Relaxed surfaces of Cs3Sb2Cl3Br6 (P-3m1)

Miller indices refer to the conventional cell with roughly a = 7.7 Å, c = 9.5 Å. A slab's termination, or an adsorbate's site, needn't be the most stable one. Unless it was free, the lattice is the bulk crystal's, which may come from another functional.

A (0001) slab (12 Br, 6 Cl, 6 Cs and 4 Sb atoms), relaxed in r2SCAN+rVV10:
28
Lattice="7.7168 0 0 -3.8584 6.6829 0 0 0 32.1418" pbc="T T F"
Br 1.912 1.104 8.161
Br 5.805 1.104 8.161
Br 3.858 4.475 8.161
Cs 0 4.455 8.541
Sb 3.858 2.228 9.565
Cs 0 0 11.357
Cl 3.858 0.013 11.351
Cl 1.94 3.335 11.351
Cl 5.776 3.335 11.351
Sb 0 4.455 13.055
Cs 3.858 2.228 14.4
Br 0 2.233 14.518
Br -1.924 5.566 14.518
Br 1.924 5.566 14.518
Br 1.934 1.117 17.624
Br 5.783 1.117 17.624
Br 3.858 4.45 17.624
Cs 0 4.455 17.742
Sb 3.858 2.228 19.087
Cs 0 0 20.785
Cl -1.918 3.348 20.791
Cl 1.918 3.348 20.791
Cl 0 6.67 20.791
Sb 0 4.455 22.577
Cs 3.858 2.228 23.601
Br 0 2.208 23.98
Br -1.947 5.579 23.98
Br 1.947 5.579 23.98

A (01-12) slab (18 Br, 9 Cl, 9 Cs and 6 Sb atoms), relaxed in r2SCAN+rVV10:
42
Lattice="7.7168 0 0 0 16.3597 0 0 0 27.9712" pbc="T T F"
Br 5.745 8.167 8.23
Br 1.953 8.272 8.241
Cl 2.377 2.782 8.653
Sb 0.195 2.723 10.028
Sb 7.703 8.286 9.951
Br 0.102 0.048 10.059
Br 7.648 10.931 10.126
Cs 3.859 0.127 10.318
Cl 0.163 5.472 10.298
Cs 3.806 5.597 10.301
Cs 3.839 10.679 10.42
Br 5.763 2.777 11.859
Br 1.906 13.617 11.932
Br 5.745 13.689 11.934
Br 1.725 2.735 12.098
Cl 5.732 8.151 12.154
Cl 1.881 8.254 12.196
Sb 3.808 13.724 13.825
Cs 7.558 5.491 13.947
Br 3.743 0.037 13.952
Br 3.743 5.443 14.02
Cl 3.89 10.92 13.986
Cs 7.664 10.92 13.986
Cs 7.558 16.349 14.024
Sb 3.808 8.116 14.146
Cl 1.881 13.586 15.775
Cl 5.732 13.689 15.817
Br 1.725 2.745 15.873
Br 1.906 8.223 16.039
Br 5.745 8.151 16.037
Br 5.763 2.703 16.112
Cs 3.839 11.161 17.552
Cl 0.163 0.008 17.673
Cs 3.859 5.353 17.654
Cs 3.806 16.243 17.671
Br 7.648 10.909 17.845
Sb 0.195 2.757 17.943
Br 0.102 5.432 17.912
Sb 7.703 13.554 18.02
Cl 2.377 2.698 19.319
Br 1.953 13.568 19.73
Br 5.745 13.673 19.741

A (01-11) slab (12 Br, 6 Cl, 6 Cs and 4 Sb atoms), relaxed in r2SCAN+rVV10:
28
Lattice="7.7168 0 0 -3.8584 11.5609 0 0 0 27.2865" pbc="T T F"
Cl 2.385 1.764 8.606
Br 3.936 10.313 9.023
Cs -0.023 10.235 9.308
Sb 0.192 1.265 9.878
Br -1.982 7.044 9.968
Br 1.907 7.145 10.027
Cl 0.14 3.824 11.029
Cs 3.784 3.943 11.092
Br 5.749 0.74 11.602
Sb -0.053 6.505 11.708
Br 1.715 0.622 11.849
Br -0.144 9.001 12.736
Cs 3.677 8.977 12.798
Cl 5.727 5.725 13.605
Cl 1.868 5.865 13.681
Cs -0.181 2.612 14.489
Br 3.714 2.589 14.551
Br -2.143 10.968 15.437
Sb 3.806 5.084 15.578
Br 1.891 10.849 15.684
Cs -0.075 7.647 16.195
Cl 3.998 7.766 16.257
Br 5.765 4.445 17.26
Br 1.877 4.546 17.319
Sb 4.051 10.324 17.409
Cs 3.835 1.354 17.978
Br 0.077 1.277 18.263
Cl -1.473 9.826 18.681

A (10-10) slab (24 Br, 12 Cl, 12 Cs and 8 Sb atoms), relaxed in r2SCAN+rVV10:
56
Lattice="7.7168 0 0 0 18.8673 0 0 0 29.7459" pbc="T T F"
Cl 3.858 18.718 8.339
Cs 0 0.129 8.585
Br 1.935 3.159 9.239
Br 5.782 3.159 9.239
Br 1.952 12.764 9.405
Br 5.765 12.764 9.405
Sb 3.858 1.664 10.3
Sb 3.858 11.207 10.291
Br 0 15.792 10.345
Br 0 6.246 10.438
Cs 3.858 15.88 10.555
Cs 3.858 6.284 10.684
Cl 1.909 0.026 11.613
Cl 5.808 0.026 11.613
Cl 2.017 9.436 11.566
Cl 5.7 9.436 11.566
Br 3.858 3.187 12.613
Sb 0 7.789 12.586
Cs 0 12.434 12.613
Br 3.858 12.42 12.557
Cs 0 3.097 12.665
Sb 0 17.18 12.685
Br 1.886 6.321 13.787
Br 5.831 6.321 13.787
Br 1.935 15.666 13.754
Br 5.781 15.666 13.754
Cs 3.858 0.073 14.853
Cs 3.858 9.36 14.893
Cl 0 9.525 14.851
Cl 0 18.776 14.895
Br 1.886 3.113 15.959
Br 5.831 3.113 15.959
Br 1.935 12.635 15.992
Br 5.781 12.635 15.992
Br 3.858 6.246 17.133
Cs 0 6.337 17.08
Sb 0 11.121 17.061
Cs 0 15.867 17.133
Sb 0 1.645 17.16
Br 3.858 15.881 17.189
Cl 1.909 9.407 18.133
Cl 5.808 9.407 18.133
Cl 2.017 18.865 18.18
Cl 5.7 18.865 18.18
Cs 3.858 3.149 19.062
Cs 3.858 12.421 19.19
Br 0 3.187 19.307
Sb 3.858 7.77 19.446
Br 0 12.509 19.4
Sb 3.858 17.094 19.455
Br 1.952 15.537 20.341
Br 5.765 15.537 20.341
Br 1.935 6.275 20.506
Br 5.782 6.275 20.506
Cs 0 9.305 21.161
Cl 3.858 9.583 21.406

A (10-13) slab (24 Br, 12 Cl, 12 Cs and 8 Sb atoms), relaxed in r2SCAN+rVV10 with the first 30 atoms held:
56
Lattice="7.7168 0 0 3.8584 22.1574 0 0 0 31.5879" pbc="T T F"
Cl 3.858 20.127 12.949
Cs 7.717 20.127 12.949
Sb 7.717 15.37 13.304
Br 1.932 4.354 13.441
Br 5.785 4.354 13.441
Br 3.858 10.715 13.881
Cs 7.717 10.765 13.981
Cl 5.788 17.103 14.371
Cl 9.646 17.103 14.371
Cs 7.717 1.284 14.761
Br 3.858 1.335 14.862
Br 1.932 7.695 15.301
Br 5.785 7.695 15.301
Sb 3.858 18.836 15.438
Cs 3.858 14.08 15.794
Cl 7.717 14.08 15.794
Sb 3.858 9.323 16.149
Br 5.785 20.465 16.286
Br 9.648 20.465 16.286
Br 7.717 4.668 16.726
Cs 3.858 4.718 16.827
Cl 1.929 11.056 17.217
Cl 5.788 11.056 17.217
Cs 7.717 17.395 17.607
Br 3.858 17.445 17.707
Br 1.927 1.648 18.147
Br 5.79 1.648 18.147
Sb 7.717 12.789 18.284
Cl 3.858 8.033 18.639
Cs 7.717 8.033 18.639
Br 7.717 0.73 8.185
Cs 3.858 0.591 8.689
Br 5.794 19.704 9.599
Br 9.639 19.704 9.599
Cl 3.858 3.806 10.019
Cs 7.717 3.684 10.428
Sb 3.858 21.324 10.448
Br 7.717 16.784 11.044
Cs 3.858 16.844 11.37
Cl 1.898 0.886 11.575
Cl 5.818 0.887 11.575
Br 5.778 13.736 12.476
Br 9.656 13.737 12.476
Sb 3.858 2.78 12.553
Sb 7.717 3.216 18.892
Br 5.777 14.424 19.1
Br 9.657 14.424 19.1
Cl 1.884 5.182 19.941
Cl 5.833 5.182 19.941
Cs 3.858 11.28 20.237
Br 7.717 11.391 20.539
Sb 3.858 6.764 21.127
Br 1.944 8.459 21.946
Br 5.773 8.459 21.946
Cs 7.717 5.556 22.856
Br 3.858 5.341 23.408
